Relaxed structures from a DFT study of interstitial H in amorphous In-Ga oxide (In:Ga = 1:1)

They can include metastable forms and reference structures, such as a clean host or a free molecule. Learned potentials proposed many of the starting structures, and made any amorphous part.

A periodic cell (Ga36HIn36O108, charge +1), relaxed in HSE06:
181
Lattice="13.2648 0 0 0 13.2648 0 0 0 13.2648" pbc="T T T"
In 3.818 0.269 0.109
In 3.288 3.385 0.323
O 7.999 4.716 0.313
Ga 6.931 3.198 0.351
O 1.191 3.736 0.421
O 7.689 11.928 0.659
O 8.085 1.868 0.84
Ga 7.008 6.182 0.765
In 7.532 9.714 0.82
In 12.684 2.541 0.937
O 11.855 8.248 0.914
O 9.598 9.845 0.944
O 8.062 7.682 1
O 5.298 3.233 1.132
In 4.152 10.037 1.311
O 3.317 5.219 1.403
Ga 10.463 11.46 1.367
O 4.525 12.049 1.36
O 2.86 1.531 1.461
O 10.599 2.698 1.451
O 4.136 8.018 1.512
In 0.578 8.452 1.516
In 0.824 12.101 1.59
O 10.277 5.515 1.668
O 1.923 10.126 1.655
Ga 6.306 12.188 1.847
O 13.124 0.694 1.926
In 10.062 7.759 1.941
O 9.937 12.989 2.242
O 12.153 11.333 2.269
In 1.438 4.818 2.444
O 6.357 5.858 2.498
O 0.749 6.729 2.562
O 6.608 10.482 2.572
O 13.061 3.591 2.73
O 6.492 0.437 2.807
In 8.433 1.145 2.775
Ga 10.267 3.959 2.788
In 4.86 4.232 2.905
Ga 2.474 1.751 3.226
In 11.606 0.314 3.3
O 2.881 3.525 3.398
O 10.502 9.447 3.361
In 4.167 7.55 3.485
O 1.64 12.12 3.531
O 4.219 9.805 3.595
O 8.936 2.957 3.728
O 0.235 9.208 3.696
Ga 7.344 6.55 3.842
O 9.016 7.344 3.806
In 2.17 10.114 3.929
Ga 12.07 10.339 3.903
O 5.89 2.987 4.342
O 4.285 5.653 4.32
O 3.54 0.893 4.442
O 10.998 4.533 4.38
O 6.157 7.93 4.442
In 5.548 0.917 4.606
O 1.031 1.617 4.584
In 0.41 7.151 4.585
O 2.464 7.924 4.634
In 6.047 10.317 4.583
O 11.343 1.821 4.654
O 8.812 0.492 4.826
In 12.806 3.406 4.767
O 1.152 5.171 4.799
O 12.391 12.157 4.804
Ga 9.644 9.128 4.913
Ga 0.783 13.027 4.86
O 7.767 5.389 5.176
In 9.956 6.027 5.315
O 11.782 7.094 5.343
O 6.132 12.295 5.301
Ga 9.584 2.115 5.379
Ga 2.899 5.154 5.439
H 5.996 7.95 5.399
O 8.173 10.186 5.416
Ga 6.865 3.856 5.618
O 11.387 9.883 5.72
O 2.298 10.091 6.008
In 8.101 12.274 6.088
In 2.633 1.597 6.242
O 9.535 8.002 6.43
O 7.909 2.599 6.457
Ga 2.597 8.266 6.532
O 1.683 13.009 6.455
O 2.684 3.682 6.566
O 5.883 9.362 6.644
O 3.45 6.507 6.714
O 4.643 1.501 6.89
O 12.841 3.858 6.903
O 0.854 7.721 6.924
In 11.698 11.484 6.938
O 5.686 4.341 7.043
In 11.655 8.137 7.104
O 10.296 2.332 7.23
O 9.917 5.179 7.213
Ga 2.171 11.416 7.213
In 7.82 8.83 7.303
O 9.785 12.332 7.298
O 12.146 0.153 7.381
Ga 11.162 3.905 7.73
In 5.222 6.275 7.686
O 3.929 11.651 7.714
Ga 1.221 3.756 7.763
O 7.192 6.849 7.806
Ga 4.96 2.974 8.012
Ga 4.846 10.082 7.963
O 6.98 12.278 7.953
O 3.514 8.799 8.107
O 0.559 11.255 8.114
Ga 10.508 0.69 8.187
O 1.484 1.982 8.229
In 5.214 13.228 8.223
Ga 8.066 2.388 8.314
Ga 8.591 5.728 8.424
Ga 0.833 6.822 8.541
O 11.51 9.755 8.534
O 12.282 6.844 8.606
O 1.722 5.222 8.828
O 8.4 10.089 8.751
In 0.186 0.203 8.894
O 6.321 2.072 8.927
O 8.816 0.852 9.018
O 8.331 4.027 9.213
Ga 8.313 12.156 9.253
O 3.831 3.44 9.422
O 9.55 6.969 9.389
O 11.37 4.167 9.524
Ga 9.99 9.955 9.624
O 4.771 6.091 9.692
O 4.205 0.657 9.814
O 11.598 1.043 9.777
In 0.052 10.05 9.761
O 5.109 10.105 9.798
O 1.414 8.004 9.857
Ga 3.245 5.101 10.026
O 10.012 11.767 9.977
In 2.463 1.972 10.238
In 3.28 9.052 10.215
O 1.628 0.139 10.281
In 11.342 6.12 10.291
O 1.909 10.456 10.792
O 12.847 11.886 10.761
In 5.491 1.75 10.949
O 0.707 3.046 10.881
O 7.509 5.929 10.898
O 7.317 11.702 10.884
In 11.824 2.776 10.982
Ga 8.718 7.411 11.032
O 7.041 8.354 11.041
Ga 8.075 4.197 11.11
O 13.25 5.998 11.216
Ga 5.804 6.895 11.176
O 9.71 9.038 11.184
Ga 6.355 10.095 11.152
O 12.571 8.855 11.303
Ga 1.321 12.059 11.449
In 11.037 12.887 11.428
Ga 0.65 7.646 11.564
O 4.167 7.854 11.552
O 6.722 3.14 11.751
O 2.675 5.059 11.768
O 9.62 3.478 11.955
Ga 0.731 4.507 12.037
O 10.113 6.373 11.991
O 9.124 0.448 12.074
O 3.611 2.01 12.071
Ga 7.523 12.861 12.366
O 5.837 0.388 12.493
O 11.544 1.409 12.591
In 11.106 9.433 12.649
O 12.05 4.148 12.694
O 5.588 6.163 12.879
O 5.802 10.012 12.948
O 11.248 11.494 12.966
Ga 9.708 1.903 13.131
O 1.603 7.715 13.077
O 1.928 12.489 13.104
Ga 10.303 4.907 13.157
In 3.525 6.735 13.218

A periodic cell (Ga36HIn36O108, charge +1), relaxed in r2SCAN:
181
Lattice="13.2648 0 0 0 13.2648 0 0 0 13.2648" pbc="T T T"
In 3.84 0.255 0.092
In 3.305 3.398 0.321
Ga 6.974 3.261 0.368
O 8.107 4.76 0.365
O 1.178 3.727 0.464
O 7.67 11.963 0.713
Ga 7.038 6.2 0.814
In 7.532 9.742 0.846
O 8.082 1.894 0.861
In 12.69 2.478 0.868
O 11.893 8.325 0.901
O 9.608 9.882 0.894
O 8.09 7.706 0.99
O 5.328 3.266 1.136
Ga 10.495 11.47 1.327
O 3.313 5.224 1.422
In 4.199 10.041 1.368
O 4.521 12.08 1.409
O 2.879 1.525 1.45
O 10.59 2.734 1.494
In 0.614 8.489 1.5
O 10.47 5.65 1.601
O 4.11 8.012 1.573
In 0.853 12.121 1.582
O 1.931 10.171 1.65
In 10.091 7.827 1.928
Ga 6.297 12.211 1.933
O 13.194 0.743 1.967
O 9.997 13.097 2.031
O 12.145 11.42 2.313
In 1.403 4.838 2.417
O 6.394 5.817 2.53
O 0.668 6.732 2.529
Ga 10.929 4.178 2.636
O 6.586 10.482 2.591
O 12.836 3.728 2.678
In 8.481 1.116 2.769
O 6.514 0.482 2.87
In 4.832 4.271 2.908
Ga 2.488 1.721 3.212
In 11.599 0.264 3.277
O 10.494 9.517 3.333
O 2.808 3.519 3.371
In 4.272 7.587 3.589
O 4.197 9.861 3.611
O 1.628 12.16 3.553
O 0.232 9.24 3.689
O 9.029 7.4 3.796
Ga 7.288 6.668 3.902
In 2.171 10.142 3.944
Ga 12.062 10.362 3.925
O 8.834 2.832 3.958
O 5.826 3.04 4.405
O 10.985 4.467 4.433
O 4.243 5.622 4.383
O 6.155 7.98 4.44
O 3.535 0.898 4.462
O 1.022 1.652 4.583
In 0.395 7.189 4.561
O 2.451 7.928 4.624
In 6.073 10.162 4.631
O 9.104 0.264 4.74
In 5.547 0.926 4.688
O 11.448 1.783 4.656
In 12.857 3.4 4.824
O 1.074 5.149 4.756
O 12.374 12.147 4.85
Ga 9.635 9.085 4.877
Ga 0.74 13.054 4.873
Ga 7.477 3.568 4.996
O 7.827 5.358 5.108
In 9.932 6.018 5.275
O 11.759 7.092 5.288
O 6.14 12.268 5.286
Ga 9.729 1.906 5.422
Ga 2.809 5.158 5.44
O 8.201 10.162 5.42
O 11.375 9.861 5.716
O 2.327 10.096 6.044
H 5.323 4.34 6.14
In 8.09 12.24 6.067
In 2.603 1.606 6.255
O 7.832 2.366 6.395
O 9.53 7.968 6.425
Ga 2.576 8.275 6.525
O 1.637 13.028 6.472
O 2.613 3.686 6.568
O 3.275 6.479 6.749
O 5.894 9.475 6.723
O 4.616 1.533 6.906
O 12.817 3.858 6.946
O 0.809 7.778 6.92
In 11.653 11.475 6.947
O 5.483 4.484 7.089
In 11.635 8.117 7.084
O 9.88 5.165 7.185
Ga 2.137 11.438 7.226
O 10.269 2.309 7.25
In 7.799 8.82 7.26
O 12.093 0.16 7.396
O 9.73 12.325 7.353
Ga 11.12 3.915 7.738
In 5.095 6.587 7.687
Ga 1.189 3.743 7.822
O 7.137 6.866 7.811
O 3.866 11.668 7.795
Ga 4.913 3.005 8.04
Ga 4.856 10.139 8.021
O 6.946 12.277 7.961
O 3.669 8.659 8.1
O 0.513 11.236 8.088
Ga 8.029 2.357 8.246
In 5.197 13.248 8.246
Ga 10.467 0.669 8.254
O 1.46 1.969 8.257
Ga 8.544 5.743 8.38
Ga 0.832 6.806 8.506
O 11.476 9.739 8.522
O 12.278 6.797 8.567
O 8.361 10.087 8.747
In 0.157 0.184 8.903
O 6.292 2.134 8.929
O 1.692 5.206 8.871
O 8.769 0.862 9.063
O 8.312 4.011 9.133
Ga 8.289 12.132 9.248
O 9.528 6.979 9.355
O 3.796 3.43 9.459
O 11.329 4.186 9.528
Ga 9.956 9.942 9.606
O 4.766 6.077 9.692
In 0.029 10.014 9.729
O 11.572 1.044 9.809
O 1.434 7.974 9.829
O 4.208 0.656 9.857
O 5.062 10.155 9.861
O 10.004 11.759 9.978
Ga 3.235 5.104 10.051
O 1.663 0.076 10.234
In 3.286 9.02 10.231
In 2.439 1.947 10.269
In 11.336 6.16 10.286
O 12.838 11.876 10.716
O 1.872 10.402 10.801
O 0.674 3.004 10.933
O 7.511 5.898 10.869
O 7.323 11.679 10.911
In 5.499 1.784 10.965
In 11.759 2.796 10.994
Ga 8.083 4.156 11.011
Ga 8.695 7.409 11.007
O 7.015 8.333 11.023
O 13.251 5.977 11.212
Ga 5.809 6.849 11.183
O 12.522 8.756 11.218
O 9.668 9.049 11.177
Ga 6.348 10.08 11.178
Ga 1.314 12.029 11.431
In 11.03 12.867 11.436
Ga 0.664 7.624 11.546
O 4.188 7.832 11.574
O 6.728 3.186 11.771
O 2.666 5.037 11.802
O 9.605 3.447 11.92
O 10.089 6.4 11.977
O 9.124 0.43 12.101
O 3.61 2.016 12.078
Ga 0.705 4.493 12.059
Ga 7.514 12.849 12.389
O 5.847 0.404 12.498
O 11.53 1.388 12.616
In 11.114 9.425 12.599
O 12.019 4.145 12.707
O 5.625 6.136 12.909
O 5.794 10.006 12.968
O 11.366 11.479 12.963
Ga 10.195 4.927 13.138
O 1.622 7.731 13.055
O 1.923 12.514 13.071
Ga 9.703 1.884 13.168
In 3.552 6.751 13.256

A periodic cell (Ga36HIn36O108, charge +1), relaxed in HSE06:
181
Lattice="13.2648 0 0 0 13.2648 0 0 0 13.2648" pbc="T T T"
In 3.834 0.246 0.096
Ga 6.979 3.265 0.383
In 3.296 3.377 0.351
O 1.172 3.72 0.45
O 8.097 4.768 0.366
O 7.661 11.955 0.713
Ga 7.038 6.206 0.823
O 8.1 1.912 0.888
In 12.69 2.48 0.851
O 11.881 8.349 0.909
In 7.528 9.738 0.868
O 9.599 9.882 0.907
O 8.086 7.712 1.023
O 5.33 3.278 1.146
Ga 10.492 11.468 1.334
O 3.302 5.22 1.39
In 4.19 10.034 1.387
O 4.526 12.061 1.388
O 2.892 1.505 1.459
O 10.611 2.761 1.467
In 0.605 8.483 1.497
O 10.482 5.664 1.574
O 4.088 8.015 1.587
In 0.862 12.113 1.587
O 1.921 10.159 1.658
O 13.184 0.732 1.929
In 10.088 7.837 1.933
Ga 6.292 12.202 1.928
O 9.994 13.075 2.083
O 12.154 11.412 2.297
In 1.407 4.849 2.401
O 6.405 5.811 2.539
O 0.669 6.736 2.531
Ga 10.957 4.201 2.606
O 6.579 10.482 2.599
O 12.852 3.731 2.665
In 8.478 1.103 2.784
O 6.518 0.467 2.867
In 4.842 4.273 2.911
Ga 2.498 1.729 3.217
In 11.626 0.268 3.259
O 2.813 3.523 3.321
O 10.5 9.515 3.344
O 1.637 12.15 3.546
In 4.267 7.594 3.597
O 4.192 9.862 3.622
O 0.235 9.239 3.694
O 9.04 7.399 3.804
Ga 7.296 6.669 3.905
In 2.167 10.134 3.95
Ga 12.068 10.365 3.919
O 8.829 2.809 3.972
O 5.835 3.032 4.414
O 10.999 4.487 4.399
O 4.221 5.625 4.352
O 6.152 7.981 4.426
O 3.547 0.929 4.474
O 1.029 1.646 4.566
O 11.445 1.783 4.625
In 0.398 7.186 4.557
O 2.45 7.928 4.633
In 6.073 10.159 4.635
In 5.552 0.913 4.672
O 1.081 5.154 4.742
O 9.063 0.268 4.767
In 12.852 3.399 4.802
O 12.387 12.157 4.829
Ga 9.639 9.09 4.884
Ga 0.759 13.05 4.864
Ga 7.488 3.564 5.006
O 7.845 5.354 5.096
In 9.95 6.02 5.268
O 11.774 7.095 5.307
O 6.149 12.268 5.281
Ga 9.734 1.89 5.418
Ga 2.808 5.173 5.438
O 8.2 10.159 5.423
O 11.385 9.873 5.719
O 2.315 10.096 6.044
In 8.085 12.229 6.083
H 5.321 4.265 6.154
In 2.607 1.606 6.263
O 7.84 2.399 6.424
O 9.538 7.978 6.429
O 2.596 3.685 6.541
Ga 2.575 8.275 6.534
O 1.659 13.025 6.454
O 3.32 6.49 6.731
O 5.907 9.487 6.733
O 4.6 1.516 6.942
O 12.82 3.851 6.92
O 0.821 7.76 6.929
In 11.65 11.477 6.944
O 5.465 4.439 7.097
In 11.639 8.131 7.085
O 10.301 2.287 7.224
O 9.889 5.15 7.167
Ga 2.14 11.437 7.226
In 7.8 8.812 7.26
O 9.737 12.324 7.348
O 12.101 0.137 7.417
Ga 11.127 3.895 7.715
In 5.114 6.524 7.689
Ga 1.188 3.745 7.803
O 7.14 6.848 7.786
O 3.869 11.657 7.8
Ga 4.845 10.12 8.026
O 6.947 12.309 7.973
Ga 4.907 2.974 8.075
O 3.638 8.678 8.109
O 0.531 11.253 8.107
Ga 10.468 0.665 8.248
O 1.458 1.976 8.253
Ga 8.012 2.356 8.266
In 5.178 13.23 8.265
Ga 8.55 5.724 8.354
Ga 0.82 6.819 8.524
O 11.489 9.754 8.523
O 12.269 6.836 8.585
O 8.376 10.086 8.727
O 1.685 5.215 8.847
In 0.154 0.187 8.92
O 6.291 2.137 8.969
O 8.777 0.865 9.056
O 8.311 4.013 9.141
O 9.518 6.945 9.344
Ga 8.284 12.135 9.255
O 3.772 3.44 9.46
O 11.343 4.164 9.505
Ga 9.962 9.953 9.598
O 4.755 6.082 9.69
In 0.029 10.046 9.745
O 11.571 1.042 9.808
O 1.43 7.976 9.847
O 4.209 0.682 9.86
O 5.06 10.14 9.866
Ga 3.217 5.115 10.043
O 9.991 11.763 9.988
In 3.276 9.023 10.233
O 1.65 0.106 10.252
In 2.438 1.961 10.274
In 11.324 6.124 10.264
O 12.843 11.898 10.734
O 1.886 10.426 10.78
O 0.675 3.013 10.922
O 7.494 5.899 10.882
O 7.317 11.672 10.914
In 5.492 1.781 10.992
In 11.775 2.792 10.983
Ga 8.068 4.163 11.02
Ga 8.694 7.399 10.985
O 7.019 8.333 11.017
O 13.225 5.99 11.215
Ga 5.804 6.86 11.19
O 9.698 9.023 11.152
Ga 6.341 10.073 11.187
O 12.56 8.826 11.262
Ga 1.324 12.04 11.432
In 11.016 12.878 11.436
Ga 0.648 7.63 11.553
O 4.173 7.829 11.567
O 6.732 3.173 11.787
O 2.64 5.056 11.781
O 9.595 3.459 11.921
O 10.086 6.382 11.944
Ga 0.71 4.502 12.045
O 9.112 0.437 12.113
O 3.606 2.018 12.093
Ga 7.511 12.839 12.391
O 5.837 0.387 12.496
O 11.519 1.399 12.6
In 11.1 9.432 12.601
O 12.021 4.14 12.681
O 5.623 6.175 12.922
O 5.807 9.987 12.98
O 11.311 11.482 12.951
Ga 10.207 4.931 13.12
O 1.609 7.722 13.062
O 1.93 12.499 13.079
Ga 9.697 1.905 13.158
In 3.547 6.762 13.258

A periodic cell (Ga36HIn36O108, charge +1), relaxed in r2SCAN:
181
Lattice="13.2648 0 0 0 13.2648 0 0 0 13.2648" pbc="T T T"
In 3.839 0.25 0.087
Ga 6.943 3.188 0.35
In 3.309 3.373 0.304
O 8.035 4.699 0.338
O 1.196 3.712 0.434
O 7.68 11.915 0.666
O 8.073 1.831 0.817
Ga 7.016 6.16 0.786
In 7.54 9.706 0.821
In 12.659 2.541 0.927
O 8.078 7.664 0.95
O 11.865 8.188 0.895
O 9.616 9.815 0.937
O 5.308 3.224 1.126
In 4.18 10.002 1.331
O 3.306 5.187 1.43
In 0.528 8.643 1.44
Ga 10.499 11.422 1.371
O 4.518 12.037 1.362
O 2.854 1.503 1.457
O 10.573 2.674 1.463
O 3.911 7.981 1.622
O 1.923 10.211 1.632
In 0.839 12.17 1.575
O 10.301 5.512 1.685
In 10.049 7.747 1.936
Ga 6.297 12.164 1.879
O 13.102 0.726 1.958
O 12.207 11.282 2.237
O 9.937 12.956 2.217
In 1.469 4.69 2.472
O 6.372 5.856 2.516
O 1.085 6.829 2.47
H 2.026 7.075 2.51
O 6.606 10.452 2.568
O 12.983 3.655 2.723
O 6.468 0.447 2.792
In 8.421 1.127 2.765
Ga 10.249 3.954 2.795
In 4.888 4.236 2.911
Ga 2.514 1.68 3.233
In 11.565 0.317 3.318
O 10.518 9.483 3.339
O 2.914 3.46 3.439
O 1.619 12.16 3.545
In 4.357 7.608 3.618
O 4.222 9.867 3.585
O 8.912 2.952 3.721
O 0.245 9.168 3.651
O 9.039 7.376 3.805
Ga 7.299 6.662 3.891
In 2.192 10.153 3.913
Ga 12.088 10.337 3.908
O 5.896 2.972 4.337
O 4.301 5.635 4.347
O 10.969 4.496 4.41
O 6.219 8.017 4.441
O 3.541 0.821 4.471
In 5.564 0.896 4.633
O 1.024 1.633 4.585
O 2.507 7.944 4.628
In 6.093 10.187 4.622
O 11.336 1.815 4.688
O 1.17 5.212 4.71
In 0.456 7.21 4.677
O 8.841 0.479 4.81
In 12.789 3.394 4.78
O 12.362 12.143 4.797
Ga 9.652 9.094 4.882
Ga 0.742 13.043 4.882
O 7.78 5.403 5.15
In 9.926 6.016 5.304
O 11.787 7.074 5.298
O 6.144 12.253 5.279
Ga 9.564 2.127 5.38
Ga 2.909 5.168 5.445
O 8.22 10.175 5.422
Ga 6.866 3.879 5.593
O 11.429 9.842 5.715
O 2.245 10.112 5.998
In 8.094 12.256 6.076
In 2.627 1.607 6.244
O 7.895 2.597 6.434
O 9.538 7.978 6.422
Ga 2.624 8.307 6.537
O 1.627 13.033 6.491
O 2.651 3.705 6.558
O 3.403 6.521 6.743
O 5.873 9.461 6.725
O 4.647 1.544 6.874
O 12.84 3.885 6.901
O 0.864 7.725 6.895
In 11.685 11.457 6.949
O 5.686 4.383 7.015
In 11.619 8.104 7.101
O 9.927 5.196 7.222
In 7.785 8.825 7.249
Ga 2.147 11.428 7.221
O 12.124 0.161 7.34
O 10.269 2.345 7.253
O 9.771 12.316 7.306
In 5.24 6.354 7.618
Ga 11.159 3.917 7.741
O 3.887 11.704 7.733
Ga 1.212 3.765 7.782
O 7.213 6.856 7.835
Ga 4.977 3.021 7.999
Ga 4.843 10.159 8.018
O 6.965 12.271 7.956
O 3.499 8.856 8.116
O 0.521 11.232 8.102
In 5.22 0.001 8.208
Ga 10.496 0.68 8.183
O 1.478 1.991 8.228
Ga 8.089 2.387 8.293
Ga 8.602 5.741 8.431
Ga 0.844 6.813 8.516
O 11.479 9.724 8.534
O 12.291 6.8 8.575
O 8.369 10.079 8.737
O 1.723 5.22 8.847
In 0.181 0.204 8.852
O 6.331 2.091 8.905
O 8.807 0.844 9.024
O 8.346 4.028 9.201
Ga 8.302 12.128 9.246
O 3.842 3.44 9.422
O 9.561 6.984 9.408
O 11.377 4.183 9.532
Ga 9.952 9.925 9.615
O 4.784 6.104 9.659
O 4.208 0.648 9.824
O 11.595 1.036 9.765
O 1.398 8.001 9.836
In 0.022 10.022 9.753
O 5.052 10.167 9.861
Ga 3.267 5.109 10.024
O 10.008 11.744 9.966
O 1.655 0.089 10.215
In 2.464 1.952 10.231
In 3.261 9.052 10.234
In 11.354 6.148 10.309
O 12.829 11.875 10.739
In 5.507 1.758 10.932
O 0.703 3.016 10.896
O 7.508 5.915 10.917
O 1.851 10.41 10.852
O 7.32 11.675 10.899
In 11.801 2.771 10.982
Ga 8.695 7.406 11.049
O 7.006 8.341 11.019
Ga 8.087 4.18 11.086
O 0.007 5.974 11.212
Ga 5.788 6.875 11.174
O 12.496 8.761 11.248
O 9.636 9.055 11.2
Ga 6.339 10.084 11.17
Ga 1.302 12.059 11.43
In 11.033 12.865 11.417
Ga 0.648 7.634 11.551
O 4.142 7.825 11.562
O 6.72 3.159 11.751
O 2.69 5.043 11.779
O 9.626 3.458 11.941
Ga 0.733 4.485 12.043
O 10.111 6.389 12.02
O 9.125 0.432 12.058
O 3.617 2 12.058
Ga 7.524 12.849 12.372
O 5.849 0.393 12.486
O 11.543 1.389 12.597
In 11.079 9.398 12.626
O 12.043 4.148 12.709
O 5.583 6.161 12.903
O 5.776 9.956 12.968
O 11.275 11.463 12.96
Ga 9.705 1.877 13.129
O 1.581 7.763 13.072
O 1.908 12.55 13.067
Ga 10.271 4.902 13.167
In 3.51 6.724 13.239

A periodic cell (Ga36HIn36O108, charge +1), relaxed in HSE06:
181
Lattice="13.2648 0 0 0 13.2648 0 0 0 13.2648" pbc="T T T"
In 3.831 0.241 0.085
In 3.299 3.35 0.336
O 8.007 4.706 0.33
Ga 6.94 3.19 0.359
O 1.192 3.705 0.422
O 7.672 11.911 0.663
O 8.088 1.851 0.837
Ga 7.01 6.166 0.797
In 7.536 9.704 0.845
In 12.665 2.543 0.923
O 11.85 8.208 0.905
O 9.608 9.818 0.946
O 8.07 7.67 0.987
O 5.305 3.232 1.137
In 4.175 9.998 1.347
O 4.522 12.023 1.338
O 3.291 5.184 1.403
In 0.52 8.629 1.439
Ga 10.495 11.424 1.371
O 2.865 1.482 1.462
O 10.591 2.682 1.452
O 3.918 7.985 1.625
O 1.91 10.191 1.639
In 0.844 12.154 1.581
O 10.292 5.509 1.665
O 13.096 0.708 1.927
In 10.041 7.748 1.942
Ga 6.292 12.16 1.87
O 12.207 11.271 2.225
O 9.942 12.943 2.25
In 1.48 4.701 2.471
O 6.385 5.84 2.529
O 1.074 6.831 2.479
H 2.006 7.084 2.541
O 6.601 10.46 2.574
O 13.026 3.633 2.723
O 6.477 0.436 2.788
In 8.426 1.115 2.769
Ga 10.235 3.951 2.779
In 4.901 4.23 2.92
Ga 2.519 1.685 3.234
In 11.587 0.314 3.302
O 2.925 3.459 3.397
O 10.522 9.466 3.35
O 1.628 12.141 3.538
In 4.353 7.611 3.617
O 4.218 9.868 3.589
O 8.925 2.935 3.715
O 0.246 9.164 3.662
O 9.046 7.363 3.814
Ga 7.301 6.658 3.901
In 2.19 10.138 3.92
Ga 12.089 10.333 3.902
O 4.283 5.637 4.317
O 5.899 2.961 4.353
O 10.979 4.514 4.372
O 6.213 8.018 4.422
O 3.553 0.845 4.477
In 5.569 0.881 4.613
O 1.032 1.619 4.571
O 2.51 7.944 4.63
In 6.093 10.184 4.622
O 11.331 1.808 4.659
O 1.186 5.232 4.697
In 0.457 7.212 4.694
O 8.798 0.487 4.824
In 12.773 3.382 4.76
O 12.376 12.146 4.777
Ga 9.651 9.096 4.888
Ga 0.761 13.033 4.872
O 7.783 5.395 5.152
In 9.941 6.013 5.298
O 11.796 7.075 5.33
O 6.15 12.249 5.268
Ga 9.562 2.11 5.378
Ga 2.912 5.185 5.445
O 8.219 10.175 5.422
Ga 6.871 3.871 5.604
O 11.429 9.853 5.719
O 2.258 10.107 6.001
In 8.086 12.25 6.084
In 2.628 1.606 6.245
O 9.537 7.985 6.426
O 7.915 2.618 6.459
O 2.64 3.703 6.531
Ga 2.633 8.301 6.542
O 1.649 13.024 6.472
O 3.447 6.528 6.726
O 5.889 9.48 6.733
O 4.628 1.532 6.904
O 12.843 3.878 6.873
O 0.885 7.71 6.897
In 11.677 11.459 6.946
O 5.683 4.363 7.026
In 11.602 8.115 7.111
O 10.304 2.328 7.221
O 9.934 5.183 7.208
Ga 2.15 11.425 7.221
In 7.785 8.821 7.253
O 9.773 12.325 7.29
O 12.131 0.136 7.36
In 5.252 6.32 7.641
Ga 11.166 3.9 7.72
Ga 1.214 3.766 7.76
O 7.215 6.847 7.822
O 3.888 11.692 7.75
Ga 4.97 3.006 8.015
Ga 4.839 10.145 8.026
O 6.963 12.307 7.962
O 3.496 8.852 8.125
O 0.535 11.244 8.114
Ga 10.497 0.681 8.176
O 1.475 1.995 8.22
In 5.199 13.256 8.223
Ga 8.068 2.389 8.314
Ga 8.604 5.725 8.411
Ga 0.836 6.827 8.526
O 11.486 9.74 8.537
O 12.287 6.837 8.59
O 8.383 10.085 8.718
O 1.716 5.228 8.823
In 0.177 0.206 8.867
O 6.321 2.097 8.931
O 8.813 0.853 9.015
O 8.344 4.03 9.212
Ga 8.293 12.137 9.25
O 3.819 3.451 9.413
O 9.558 6.952 9.398
O 11.392 4.161 9.512
Ga 9.954 9.942 9.611
O 4.777 6.105 9.666
O 4.206 0.669 9.828
O 11.595 1.038 9.763
O 1.393 8.006 9.848
In 0.023 10.05 9.766
O 5.053 10.151 9.867
Ga 3.251 5.119 10.017
O 9.996 11.756 9.97
O 1.634 0.123 10.237
In 2.464 1.966 10.231
In 3.254 9.056 10.237
In 11.346 6.114 10.287
O 1.866 10.439 10.822
O 12.831 11.894 10.753
O 0.709 3.03 10.883
O 7.496 5.92 10.927
O 7.315 11.672 10.899
In 5.497 1.759 10.952
In 11.825 2.767 10.973
Ga 8.698 7.397 11.028
O 7.012 8.343 11.017
Ga 8.076 4.192 11.104
O 13.247 5.985 11.218
Ga 5.784 6.887 11.185
O 9.666 9.034 11.177
Ga 6.335 10.079 11.181
O 12.535 8.83 11.292
Ga 1.307 12.07 11.43
In 11.022 12.875 11.418
Ga 0.634 7.639 11.554
O 4.129 7.827 11.558
O 6.724 3.144 11.759
O 2.667 5.068 11.76
O 9.619 3.474 11.951
Ga 0.744 4.494 12.032
O 10.116 6.374 11.992
O 9.117 0.438 12.069
O 3.611 2.005 12.069
Ga 7.52 12.843 12.371
O 5.84 0.382 12.48
O 11.535 1.4 12.581
In 11.067 9.405 12.63
O 12.05 4.138 12.694
O 5.579 6.198 12.916
O 11.23 11.466 12.949
O 5.79 9.944 12.98
Ga 9.703 1.894 13.121
O 1.567 7.751 13.077
O 1.913 12.529 13.076
Ga 10.297 4.906 13.151
In 3.503 6.732 13.24
